Relaxed structures from a DFT study of RuI adsorbed on Ru(0001)

They can include metastable forms and reference structures, such as a clean host or a free molecule. Learned potentials proposed many of the starting structures, and made any amorphous part.

A slab (IRu65), relaxed in rev-vdW-DF2 with the first 32 atoms held:
66
Lattice="10.8425 0 0 -5.4212 9.3898 0 0 0 22.5" pbc="T T F"
Ru 0 1.565 6
Ru 2.711 1.565 6
Ru 5.421 1.565 6
Ru 8.132 1.565 6
Ru -1.355 3.912 6
Ru 1.355 3.912 6
Ru 4.066 3.912 6
Ru 6.777 3.912 6
Ru -2.711 6.26 6
Ru 0 6.26 6
Ru 2.711 6.26 6
Ru 5.421 6.26 6
Ru -4.066 8.607 6
Ru -1.355 8.607 6
Ru 1.355 8.607 6
Ru 4.066 8.607 6
Ru 1.355 0.783 8.138
Ru 4.066 0.783 8.138
Ru 6.777 0.783 8.138
Ru 9.487 0.783 8.138
Ru 0 3.13 8.138
Ru 2.711 3.13 8.138
Ru 5.421 3.13 8.138
Ru 8.132 3.13 8.138
Ru -1.355 5.477 8.138
Ru 1.355 5.477 8.138
Ru 4.066 5.477 8.138
Ru 6.777 5.477 8.138
Ru -2.711 7.825 8.138
Ru 0 7.825 8.138
Ru 2.711 7.825 8.138
Ru 5.421 7.825 8.138
Ru 2.721 1.548 10.277
Ru 0.003 1.561 10.268
Ru 5.425 1.562 10.265
Ru 8.14 1.563 10.265
Ru -1.36 3.918 10.258
Ru 1.36 3.915 10.261
Ru 4.075 3.915 10.264
Ru 6.782 3.905 10.27
Ru -2.699 6.258 10.27
Ru 0.006 6.257 10.257
Ru 2.713 6.251 10.275
Ru 5.419 6.262 10.267
Ru -4.056 8.597 10.272
Ru -1.354 8.609 10.277
Ru 1.356 8.603 10.261
Ru 4.076 8.605 10.259
Ru 1.355 0.758 12.341
Ru 4.109 0.774 12.329
Ru 6.786 0.776 12.333
Ru 9.456 0.761 12.33
Ru 2.728 3.109 12.347
Ru 5.432 3.141 12.332
Ru 8.125 3.13 12.322
Ru -0.014 3.151 12.35
Ru -1.343 5.484 12.33
Ru 6.766 5.477 12.331
Ru -2.703 7.799 12.328
Ru -0.011 7.831 12.34
Ru 5.429 7.821 12.338
Ru 1.238 5.435 12.401
Ru 4.197 5.412 12.399
Ru 2.715 7.982 12.396
Ru 2.71 6.274 14.046
I 1.325 2.312 14.573

A slab (IRu65), relaxed in rev-vdW-DF2 with the first 32 atoms held:
66
Lattice="10.8425 0 0 -5.4212 9.3898 0 0 0 22.5" pbc="T T F"
Ru 0 1.565 6
Ru 2.711 1.565 6
Ru 5.421 1.565 6
Ru 8.132 1.565 6
Ru -1.355 3.912 6
Ru 1.355 3.912 6
Ru 4.066 3.912 6
Ru 6.777 3.912 6
Ru -2.711 6.26 6
Ru 0 6.26 6
Ru 2.711 6.26 6
Ru 5.421 6.26 6
Ru -4.066 8.607 6
Ru -1.355 8.607 6
Ru 1.355 8.607 6
Ru 4.066 8.607 6
Ru 1.355 0.783 8.138
Ru 4.066 0.783 8.138
Ru 6.777 0.783 8.138
Ru 9.487 0.783 8.138
Ru 0 3.13 8.138
Ru 2.711 3.13 8.138
Ru 5.421 3.13 8.138
Ru 8.132 3.13 8.138
Ru -1.355 5.477 8.138
Ru 1.355 5.477 8.138
Ru 4.066 5.477 8.138
Ru 6.777 5.477 8.138
Ru -2.711 7.825 8.138
Ru 0 7.825 8.138
Ru 2.711 7.825 8.138
Ru 5.421 7.825 8.138
Ru 0.008 1.562 10.265
Ru 2.714 1.565 10.267
Ru 5.432 1.559 10.27
Ru 8.13 1.567 10.271
Ru -1.342 3.912 10.28
Ru 1.35 3.916 10.271
Ru 4.068 3.909 10.267
Ru 6.788 3.91 10.257
Ru 0.007 6.249 10.28
Ru -2.707 6.258 10.259
Ru 2.717 6.255 10.265
Ru 5.421 6.257 10.271
Ru -4.063 8.609 10.271
Ru -1.347 8.598 10.257
Ru 1.352 8.608 10.271
Ru 4.069 8.606 10.266
Ru 1.353 0.755 12.339
Ru 9.473 0.784 12.336
Ru -0.02 3.124 12.328
Ru 8.152 3.136 12.339
Ru -1.361 5.481 12.332
Ru 1.35 5.497 12.328
Ru 4.088 5.493 12.339
Ru 6.771 5.469 12.329
Ru -2.706 7.834 12.329
Ru 0.005 7.805 12.34
Ru 2.702 7.837 12.336
Ru 5.424 7.823 12.328
Ru 3.944 0.678 12.372
Ru 6.899 0.712 12.408
Ru 2.693 3.14 12.373
Ru 5.45 3.288 12.372
Ru 5.259 1.659 14.048
I 3.031 2.949 15.08

A slab (IRu65), relaxed in rev-vdW-DF2 with the first 32 atoms held:
66
Lattice="10.8425 0 0 -5.4212 9.3898 0 0 0 22.5" pbc="T T F"
Ru 0 1.565 6
Ru 2.711 1.565 6
Ru 5.421 1.565 6
Ru 8.132 1.565 6
Ru -1.355 3.912 6
Ru 1.355 3.912 6
Ru 4.066 3.912 6
Ru 6.777 3.912 6
Ru -2.711 6.26 6
Ru 0 6.26 6
Ru 2.711 6.26 6
Ru 5.421 6.26 6
Ru -4.066 8.607 6
Ru -1.355 8.607 6
Ru 1.355 8.607 6
Ru 4.066 8.607 6
Ru 1.355 0.783 8.138
Ru 4.066 0.783 8.138
Ru 6.777 0.783 8.138
Ru 9.487 0.783 8.138
Ru 0 3.13 8.138
Ru 2.711 3.13 8.138
Ru 5.421 3.13 8.138
Ru 8.132 3.13 8.138
Ru -1.355 5.477 8.138
Ru 1.355 5.477 8.138
Ru 4.066 5.477 8.138
Ru 6.777 5.477 8.138
Ru -2.711 7.825 8.138
Ru 0 7.825 8.138
Ru 2.711 7.825 8.138
Ru 5.421 7.825 8.138
Ru 0.01 1.548 10.277
Ru 2.714 1.562 10.265
Ru 5.429 1.563 10.265
Ru 8.135 1.561 10.266
Ru -1.351 3.915 10.262
Ru 1.364 3.916 10.263
Ru 4.071 3.906 10.27
Ru 6.772 3.918 10.258
Ru -2.705 6.257 10.258
Ru 0.002 6.252 10.275
Ru 2.708 6.262 10.267
Ru 5.433 6.258 10.27
Ru -4.065 8.609 10.278
Ru -1.355 8.604 10.262
Ru 1.366 8.605 10.259
Ru 4.076 8.597 10.272
Ru 1.398 0.773 12.329
Ru 4.075 0.776 12.333
Ru 6.745 0.762 12.33
Ru 9.486 0.756 12.342
Ru 0.017 3.107 12.345
Ru 2.721 3.141 12.332
Ru 5.414 3.129 12.322
Ru 8.117 3.151 12.349
Ru 4.054 5.477 12.331
Ru 6.788 5.483 12.33
Ru -2.721 7.831 12.341
Ru 2.718 7.821 12.337
Ru 5.429 7.799 12.327
Ru -1.473 5.434 12.402
Ru 1.485 5.412 12.4
Ru 0.004 7.983 12.395
Ru -0.003 6.277 14.046
I 9.458 2.31 14.573

A slab (IRu65), relaxed in rev-vdW-DF2 with the first 32 atoms held:
66
Lattice="10.8425 0 0 -5.4212 9.3898 0 0 0 22.5" pbc="T T F"
Ru 0 1.565 6
Ru 2.711 1.565 6
Ru 5.421 1.565 6
Ru 8.132 1.565 6
Ru -1.355 3.912 6
Ru 1.355 3.912 6
Ru 4.066 3.912 6
Ru 6.777 3.912 6
Ru -2.711 6.26 6
Ru 0 6.26 6
Ru 2.711 6.26 6
Ru 5.421 6.26 6
Ru -4.066 8.607 6
Ru -1.355 8.607 6
Ru 1.355 8.607 6
Ru 4.066 8.607 6
Ru 1.355 0.783 8.138
Ru 4.066 0.783 8.138
Ru 6.777 0.783 8.138
Ru 9.487 0.783 8.138
Ru 0 3.13 8.138
Ru 2.711 3.13 8.138
Ru 5.421 3.13 8.138
Ru 8.132 3.13 8.138
Ru -1.355 5.477 8.138
Ru 1.355 5.477 8.138
Ru 4.066 5.477 8.138
Ru 6.777 5.477 8.138
Ru -2.711 7.825 8.138
Ru 0 7.825 8.138
Ru 2.711 7.825 8.138
Ru 5.421 7.825 8.138
Ru 0.008 1.567 10.274
Ru 2.717 1.565 10.275
Ru 5.421 1.56 10.272
Ru 8.141 1.559 10.267
Ru -1.342 3.911 10.262
Ru 1.361 3.899 10.285
Ru 4.063 3.91 10.26
Ru 6.781 3.914 10.264
Ru -2.707 6.257 10.262
Ru 0.004 6.257 10.259
Ru 2.714 6.259 10.265
Ru 5.43 6.256 10.261
Ru -4.06 8.602 10.265
Ru -1.353 8.611 10.265
Ru 1.36 8.604 10.293
Ru 4.074 8.613 10.265
Ru 1.357 0.773 12.329
Ru 4.022 0.772 12.343
Ru 9.541 0.78 12.339
Ru 0.008 3.13 12.328
Ru 2.71 3.133 12.329
Ru 5.407 3.138 12.342
Ru 8.149 3.137 12.338
Ru -1.351 5.491 12.325
Ru 1.356 5.459 12.342
Ru 4.063 5.492 12.323
Ru 6.783 5.507 12.323
Ru -2.699 7.818 12.334
Ru 5.407 7.822 12.333
Ru 6.781 0.87 12.394
Ru -0.128 7.734 12.391
Ru 2.836 7.741 12.39
Ru 1.352 8.488 14.065
I 6.777 2.542 14.627

A slab (IRu65), relaxed in rev-vdW-DF2 with the first 32 atoms held:
66
Lattice="10.8425 0 0 -5.4212 9.3898 0 0 0 22.5" pbc="T T F"
Ru 0 1.565 6
Ru 2.711 1.565 6
Ru 5.421 1.565 6
Ru 8.132 1.565 6
Ru -1.355 3.912 6
Ru 1.355 3.912 6
Ru 4.066 3.912 6
Ru 6.777 3.912 6
Ru -2.711 6.26 6
Ru 0 6.26 6
Ru 2.711 6.26 6
Ru 5.421 6.26 6
Ru -4.066 8.607 6
Ru -1.355 8.607 6
Ru 1.355 8.607 6
Ru 4.066 8.607 6
Ru 1.355 0.783 8.138
Ru 4.066 0.783 8.138
Ru 6.777 0.783 8.138
Ru 9.487 0.783 8.138
Ru 0 3.13 8.138
Ru 2.711 3.13 8.138
Ru 5.421 3.13 8.138
Ru 8.132 3.13 8.138
Ru -1.355 5.477 8.138
Ru 1.355 5.477 8.138
Ru 4.066 5.477 8.138
Ru 6.777 5.477 8.138
Ru -2.711 7.825 8.138
Ru 0 7.825 8.138
Ru 2.711 7.825 8.138
Ru 5.421 7.825 8.138
Ru 0.009 1.559 10.268
Ru 2.709 1.556 10.265
Ru 5.428 1.559 10.261
Ru 8.132 1.561 10.263
Ru -1.351 3.915 10.273
Ru 1.359 3.909 10.292
Ru 4.068 3.91 10.264
Ru 6.776 3.916 10.261
Ru -2.708 6.255 10.275
Ru -0.002 6.256 10.265
Ru 2.714 6.257 10.259
Ru 5.435 6.262 10.284
Ru -4.064 8.6 10.274
Ru -1.348 8.604 10.265
Ru 1.359 8.605 10.261
Ru 4.073 8.596 10.262
Ru 1.383 0.737 12.34
Ru 4.06 0.796 12.334
Ru 6.752 0.761 12.323
Ru 9.487 0.763 12.339
Ru 5.405 3.125 12.322
Ru 8.116 3.137 12.342
Ru -1.369 5.519 12.344
Ru 4.082 5.486 12.341
Ru 6.773 5.476 12.328
Ru -2.703 7.828 12.328
Ru 0.011 7.817 12.334
Ru 2.699 7.812 12.325
Ru 5.425 7.818 12.328
Ru -0.077 3.08 12.394
Ru 2.844 3.064 12.39
Ru 1.37 5.631 12.392
Ru 1.453 3.972 14.067
I 9.321 2.251 14.627
